Relaxed structures: AgMg(110) on Ti-ended Ti2AlC(0001) (211 MAX structure)

The metal film is strained to fit the substrate, and the learned potential PET-MAD placed it. DFT then relaxed the substrate's upper half and the film's two nearest planes, with the rest of the film rigid.

The substrate's slab alone (22 Al, 22 C and 44 Ti atoms), relaxed in r2SCAN+rVV10:
88
Lattice="-1.5247 -7.9226 0 10.673 -2.6409 0 0 0 32.0331" pbc="T T F"
Al 3.049 -8.803 5.5
Al 6.099 -8.803 5.5
Al 9.148 -8.803 5.5
Al 1.524 -6.162 5.5
Al 4.574 -6.162 5.5
Al 7.623 -6.162 5.5
Al 0 -3.521 5.5
Al 3.049 -3.521 5.5
Al 6.098 -3.521 5.5
Al 9.148 -3.521 5.5
Al 1.524 -0.88 5.5
Ti 7.623 -9.683 7.73
Ti -0.001 -7.043 7.73
Ti 3.049 -7.042 7.73
Ti 6.098 -7.042 7.73
Ti 9.148 -7.042 7.73
Ti 1.524 -4.402 7.73
Ti 4.574 -4.402 7.73
Ti 7.623 -4.402 7.73
Ti -0.001 -1.761 7.73
Ti 3.049 -1.761 7.73
Ti 6.098 -1.761 7.73
C 1.524 -7.923 8.892
C 4.574 -7.923 8.892
C 7.623 -7.923 8.892
C 0 -5.282 8.892
C 3.049 -5.282 8.892
C 6.098 -5.282 8.892
C 9.148 -5.282 8.892
C 1.524 -2.641 8.892
C 4.574 -2.641 8.892
C 7.623 -2.641 8.892
C 0 0 8.892
Ti 3.049 -8.803 10.03
Ti 6.099 -8.803 10.03
Ti 9.148 -8.803 10.03
Ti 1.525 -6.162 10.03
Ti 4.574 -6.162 10.03
Ti 7.624 -6.162 10.03
Ti 0 -3.521 10.03
Ti 3.049 -3.521 10.03
Ti 6.099 -3.521 10.03
Ti 9.148 -3.521 10.03
Ti 1.525 -0.88 10.03
Al 7.624 -9.683 12.305
Al 0 -7.042 12.305
Al 3.049 -7.042 12.305
Al 6.099 -7.042 12.305
Al 9.148 -7.042 12.305
Al 1.525 -4.401 12.305
Al 4.574 -4.401 12.305
Al 7.624 -4.401 12.305
Al 0 -1.761 12.305
Al 3.049 -1.761 12.305
Al 6.099 -1.761 12.305
Ti 3.049 -8.802 14.572
Ti 6.098 -8.802 14.572
Ti 9.148 -8.802 14.572
Ti 1.524 -6.161 14.572
Ti 4.573 -6.161 14.572
Ti 7.623 -6.161 14.572
Ti -0.001 -3.52 14.572
Ti 3.049 -3.52 14.572
Ti 6.098 -3.52 14.572
Ti 9.148 -3.52 14.572
Ti 1.524 -0.88 14.572
C 1.524 -7.922 15.747
C 4.574 -7.922 15.747
C 7.623 -7.922 15.747
C -0.001 -5.281 15.747
C 3.049 -5.281 15.747
C 6.098 -5.281 15.747
C 9.148 -5.281 15.747
C 1.524 -2.641 15.747
C 4.574 -2.641 15.747
C 7.623 -2.641 15.747
C -0.001 0 15.747
Ti 7.623 -9.683 16.864
Ti 0 -7.042 16.864
Ti 3.049 -7.042 16.864
Ti 6.098 -7.042 16.864
Ti 9.148 -7.042 16.864
Ti 1.524 -4.401 16.864
Ti 4.574 -4.401 16.864
Ti 7.623 -4.401 16.864
Ti 0 -1.761 16.864
Ti 3.049 -1.761 16.864
Ti 6.098 -1.761 16.864

The strained film alone (24 Ag and 24 Mg atoms), relaxed in r2SCAN+rVV10:
48
Lattice="-1.5247 -7.9226 0 10.673 -2.6409 0 0 0 32.0331" pbc="T T F"
Mg 8.204 -7.76 18.859
Mg 2.867 -6.439 18.859
Mg 5.154 -4.239 18.859
Mg -0.182 -2.918 18.859
Mg 7.441 -2.038 18.859
Mg 2.105 -0.718 18.859
Ag 5.536 -7.101 19.133
Ag 0.199 -5.78 19.133
Ag 7.823 -4.9 19.133
Ag 2.486 -3.58 19.133
Ag 10.11 -2.699 19.133
Ag 4.773 -1.379 19.133
Ag 7.056 -8.861 21.288
Ag 1.719 -7.541 21.288
Ag 9.343 -6.661 21.288
Ag 4.006 -5.34 21.288
Ag 6.293 -3.139 21.288
Ag 0.957 -1.819 21.288
Mg 4.389 -8.201 21.422
Mg -0.948 -6.88 21.422
Mg 6.676 -6 21.422
Mg 1.339 -4.68 21.422
Mg 8.963 -3.799 21.422
Mg 3.626 -2.479 21.422
Mg 8.199 -7.762 23.75
Ag 5.531 -7.102 23.75
Mg 2.863 -6.441 23.75
Ag 0.195 -5.781 23.75
Ag 7.818 -4.901 23.75
Mg 5.15 -4.241 23.75
Ag 2.482 -3.58 23.75
Mg -0.186 -2.92 23.75
Ag 10.105 -2.7 23.75
Mg 7.437 -2.04 23.75
Ag 4.769 -1.38 23.75
Mg 2.101 -0.719 23.75
Ag 7.056 -8.862 26.075
Mg 4.388 -8.202 26.075
Ag 1.719 -7.542 26.075
Mg -0.949 -6.882 26.075
Ag 9.343 -6.661 26.075
Mg 6.675 -6.001 26.075
Ag 4.006 -5.341 26.075
Mg 1.338 -4.681 26.075
Mg 8.962 -3.801 26.075
Ag 6.294 -3.14 26.075
Mg 3.625 -2.48 26.075
Ag 0.957 -1.82 26.075
